Relaxed surfaces of SrRh6Si3As (P-6m2)

Miller indices refer to the conventional cell with roughly a = 7.1 Å, c = 3.8 Å. A slab's termination, or an adsorbate's site, needn't be the most stable one. Unless it was free, the lattice is the bulk crystal's, which may come from another functional.

A (20-21) slab (4 As, 24 Rh, 12 Si and 4 Sr atoms), relaxed in r2SCAN with the first 25 atoms held:
44
Lattice="7.0593 0 0 3.5297 9.7965 0 0 0 24.1003" pbc="T T F"
As 7.059 2.568 6.486
Rh 7.059 0.089 6.663
Sr 3.53 6.801 6.84
Rh 7.059 7.279 7.041
Rh 5.639 4.546 7.083
Rh 8.48 4.546 7.083
Si 5.709 9.182 7.445
Si 8.41 9.182 7.445
Rh 2.102 1.824 7.548
Rh 4.958 1.824 7.548
Si 3.53 3.766 7.886
As 7.059 5.534 8.838
Rh 7.059 3.01 8.933
Rh 3.53 0.262 9.306
Rh 5.631 7.544 9.388
Rh 8.488 7.544 9.388
Sr 0 0 9.635
Rh 2.129 4.767 9.799
Rh 4.931 4.767 9.799
Si 2.142 2.267 9.862
Si 4.917 2.267 9.862
Si 3.53 6.757 10.373
As 7.059 8.525 11.227
Rh 7.059 6 11.321
Rh 3.53 3.253 11.695
Rh 2.123 0.761 11.77
Rh 4.936 0.761 11.77
Sr 7.059 3.03 11.976
Rh 4.937 7.758 12.126
Rh 9.181 7.758 12.126
Si 2.12 5.278 12.29
Si 4.939 5.278 12.29
Si 3.53 9.775 12.707
As 3.53 1.788 13.716
Rh 7.059 8.96 13.735
Rh 3.53 6.278 14.037
Rh 2.08 3.778 14.169
Rh 4.979 3.778 14.169
Rh 1.378 0.935 14.426
Rh 5.681 0.935 14.426
Si 4.849 8.342 14.461
Si 9.27 8.342 14.461
Sr 7.059 6.035 14.782
Si 7.059 2.81 14.942

A (20-21) slab (4 As, 24 Rh, 12 Si and 4 Sr atoms), relaxed in r2SCAN with the first 23 atoms held:
44
Lattice="7.0593 0 0 3.5297 9.7965 0 0 0 24.1003" pbc="T T F"
Si 7.059 2.795 6.63
Sr 7.059 6.014 6.854
Rh 1.382 0.924 7.148
Rh 5.677 0.924 7.148
Si 4.853 8.324 7.096
Si 9.266 8.324 7.096
Rh 2.083 3.764 7.438
Rh 4.976 3.764 7.438
Rh 3.53 6.236 7.551
Rh 7.059 8.95 7.846
As 3.53 1.771 7.888
Si 3.53 9.748 8.838
Si 2.142 5.258 9.349
Si 4.917 5.258 9.349
Rh 4.931 7.758 9.413
Rh 9.188 7.758 9.413
Sr 7.059 2.991 9.577
Rh 2.101 0.738 9.823
Rh 4.958 0.738 9.823
Rh 3.53 3.253 9.905
Rh 7.059 6 10.279
As 7.059 8.525 10.373
Si 3.53 6.757 11.227
Si 2.16 2.278 11.692
Si 4.899 2.278 11.692
Rh 2.129 4.781 11.754
Rh 4.93 4.781 11.754
Sr 7.059 0.005 11.967
Rh 3.53 0.234 12.226
Rh 5.579 7.544 12.27
Rh 8.539 7.544 12.27
Rh 7.059 3.072 12.572
As 7.059 5.606 12.811
Si 3.53 3.783 13.667
Rh 2.098 1.839 13.989
Rh 4.961 1.839 13.989
Si 5.712 9.21 14.145
Si 8.407 9.21 14.145
Rh 5.629 4.554 14.481
Rh 8.489 4.554 14.481
Rh 7.059 7.334 14.604
Sr 3.53 6.816 14.819
Rh 7.059 0.114 14.921
As 7.059 2.588 15.036

A (20-21) slab with CO added as an adsorbate (4 As, 1 C, 1 O, 24 Rh, 12 Si and 4 Sr atoms), relaxed in r2SCAN with the first 25 atoms held:
46
Lattice="7.0593 0 0 3.5297 9.7965 0 0 0 24.1003" pbc="T T F"
As 7.059 2.568 6.486
Rh 7.059 0.089 6.663
Sr 3.53 6.801 6.84
Rh 7.059 7.279 7.041
Rh 5.639 4.546 7.083
Rh 8.48 4.546 7.083
Si 5.709 9.182 7.445
Si 8.41 9.182 7.445
Rh 2.102 1.824 7.548
Rh 4.958 1.824 7.548
Si 3.53 3.766 7.886
As 7.059 5.534 8.838
Rh 7.059 3.01 8.933
Rh 3.53 0.262 9.306
Rh 5.631 7.544 9.388
Rh 8.488 7.544 9.388
Sr 0 0 9.635
Rh 2.129 4.767 9.799
Rh 4.931 4.767 9.799
Si 2.142 2.267 9.862
Si 4.917 2.267 9.862
Si 3.53 6.757 10.373
As 7.059 8.525 11.227
Rh 7.059 6 11.321
Rh 3.53 3.253 11.695
Rh 2.121 0.761 11.761
Rh 4.938 0.761 11.762
Sr 7.059 3.032 11.978
Rh 4.933 7.754 12.142
Rh 9.186 7.754 12.142
Si 2.12 5.279 12.282
Si 4.94 5.28 12.281
Si 0 -0.001 12.704
As 3.53 1.79 13.7
Rh 7.059 8.985 13.728
Rh 3.531 6.306 14.103
Rh 2.118 3.818 14.243
Rh 4.943 3.817 14.244
Rh 1.38 0.996 14.413
Rh 5.679 0.996 14.414
Si 4.857 8.402 14.461
Si 9.261 8.403 14.461
Sr 7.059 6.067 14.84
Si 7.06 2.849 14.974
C 3.533 4.917 15.523
O 3.532 4.756 16.698

A (20-21) slab with CO added as an adsorbate (4 As, 1 C, 1 O, 24 Rh, 12 Si and 4 Sr atoms), relaxed in r2SCAN with the first 23 atoms held:
46
Lattice="7.0593 0 0 3.5297 9.7965 0 0 0 24.1003" pbc="T T F"
Si 7.059 2.795 6.63
Sr 7.059 6.014 6.854
Rh 1.382 0.924 7.148
Rh 5.677 0.924 7.148
Si 4.853 8.324 7.096
Si 9.266 8.324 7.096
Rh 2.083 3.764 7.438
Rh 4.976 3.764 7.438
Rh 3.53 6.236 7.551
Rh 7.059 8.95 7.846
As 3.53 1.771 7.888
Si 3.53 9.748 8.838
Si 2.142 5.258 9.349
Si 4.917 5.258 9.349
Rh 4.931 7.758 9.413
Rh 9.188 7.758 9.413
Sr 7.059 2.991 9.577
Rh 2.101 0.738 9.823
Rh 4.958 0.738 9.823
Rh 3.53 3.253 9.905
Rh 7.059 6 10.279
As 7.059 8.525 10.373
Si 3.53 6.757 11.227
Si 2.164 2.287 11.691
Si 4.897 2.29 11.692
Rh 2.134 4.791 11.75
Rh 4.93 4.792 11.746
Sr 7.053 0.003 11.962
Rh 3.534 0.233 12.242
Rh 5.587 7.549 12.259
Rh 8.517 7.548 12.296
Rh 7.061 3.075 12.569
As 7.063 5.593 12.786
Si 3.535 3.824 13.682
Rh 2.115 1.86 13.981
Rh 4.951 1.872 13.986
Si 5.709 9.205 14.126
Si 8.41 9.212 14.156
Rh 5.638 4.574 14.486
Rh 8.501 4.568 14.479
Rh 7.049 7.256 14.689
Rh 7.065 0.139 14.872
As 7.069 2.59 15.037
Sr 3.522 6.867 15.098
C 6.34 7.026 16.371
O 5.674 6.899 17.321
